Relaxed structures: CuHgF5

One point defect at a time was put into CuHgF5: F vacancy (next to 2 Cu); Hg-on-Cu antisite; Hg vacancy. The perfect cell has 28 atoms. Its lattice was held, and the atoms relaxed.

CuHgF5 (P-1), spin-polarized, relaxed in BLYP (SIESTA):
{"group": "P-1", "cell": {"a": 3.917, "b": 5.479, "c": 5.553, "alpha": 92.31, "beta": 110.64, "gamma": 110.92}, "sites": [["Cu", "1a", 0, 0, 0], ["F", "1d", 0.5, 0, 0], ["F", "2i", 0.0908, 0.3215, 0.8594], ["F", "2i", 0.2878, 0.2228, 0.3562], ["Hg", "1g", 0, 0.5, 0.5]]}

A neutral Hg-on-Cu antisite in CuHgF5 (P-1), 28-atom cell, spin-polarized, relaxed in PBEsol (our DFT code):
28
Lattice="-5.7131 4.9401 -0.0253 3.8311 4.128 -5.0602 -5.6278 -0.9751 -5.0848" pbc="T T T"
F -1.907 2.231 -8.009
Hg -5.645 6.126 -7.482
F -7.372 4.759 -6.803
F -3.867 4.891 -6.763
F 0.153 5.152 -6.653
F -2.544 7.323 -6.126
F -7.115 2.166 -5.977
F -3.889 2.393 -5.937
F 0.303 2.603 -5.845
F -9.281 3.564 -5.561
F -1.865 4.009 -5.323
Cu -7.475 3.833 -5.174
Cu -3.755 4.046 -5.085
Cu -0.034 4.26 -4.996
F -5.645 4.084 -4.847
F 1.771 4.529 -4.61
F -7.813 5.49 -4.325
F -3.621 5.7 -4.233
F -0.394 5.927 -4.193
F -4.966 0.77 -4.044
F -7.663 2.941 -3.517
F -3.643 3.202 -3.407
F -0.138 3.334 -3.367
Hg -1.865 1.967 -2.688
Hg -5.67 1.983 -2.555
Hg 1.916 2.064 -2.53
F -5.603 5.862 -2.161
Hg 0 0 0

A neutral Hg-on-Cu antisite in CuHgF5 (P-1), 28-atom cell, spin-polarized, relaxed in BLYP (SIESTA):
28
Lattice="-5.9135 5.071 -0.02 3.9237 4.1836 -5.0546 -5.8295 -1.0117 -5.1481" pbc="T T T"
F -1.965 2.284 -8
Hg -5.871 6.208 -7.472
F -7.706 4.746 -6.994
F -3.942 4.922 -6.896
F 0.088 5.13 -6.744
F -2.744 7.518 -6.128
F -7.306 2.159 -5.932
F -4.169 2.414 -5.901
F 0.333 2.56 -5.683
F -9.597 3.506 -5.636
Cu -7.761 3.913 -5.25
F -1.944 3.888 -5.264
Cu -3.91 4.121 -5.111
Cu -0.059 4.329 -4.973
F -5.875 4.355 -4.958
F 1.778 4.737 -4.587
F -8.153 5.683 -4.54
F -3.65 5.828 -4.322
F -0.514 6.084 -4.29
F -5.076 0.725 -4.095
F -7.907 3.113 -3.478
F -3.878 3.321 -3.327
F -0.114 3.497 -3.228
Hg -1.948 2.035 -2.751
Hg -5.872 2.03 -2.584
Hg 1.962 2.092 -2.527
F -5.855 5.959 -2.222
Hg 0 0 0

A neutral Hg vacancy in CuHgF5 (P-1), 28-atom cell, spin-polarized, relaxed in PBEsol (our DFT code):
27
Lattice="-5.7131 4.9401 -0.0253 3.8311 4.128 -5.0602 -5.6278 -0.9751 -5.0848" pbc="T T T"
Cu -7.501 8.005 -10.111
F -7.673 7.104 -8.475
Hg -5.632 6.07 -7.628
F -3.592 5.035 -6.78
F -0.039 4.937 -6.716
F -7.855 5.006 -6.65
F -7.488 2.549 -6.052
F -3.779 2.506 -6.022
F -5.695 7.32 -5.983
F -1.868 7.344 -5.901
F -5.658 4.29 -5.419
Cu -7.548 4.006 -5.098
Cu -3.764 4.135 -5.145
Cu 0.038 4.087 -5.073
F 1.934 4.083 -5.124
F -1.858 4.092 -5.021
F -9.438 3.722 -4.776
F -3.769 5.77 -4.27
F 0.058 5.794 -4.187
F -5.603 0.565 -4.148
F -7.608 5.462 -4.143
F -4.019 3.274 -3.559
F -7.241 3.006 -3.546
F 0.115 3.237 -3.429
Hg -5.506 1.955 -2.542
Hg 1.751 2.091 -2.543
F 0.264 0.773 -1.527
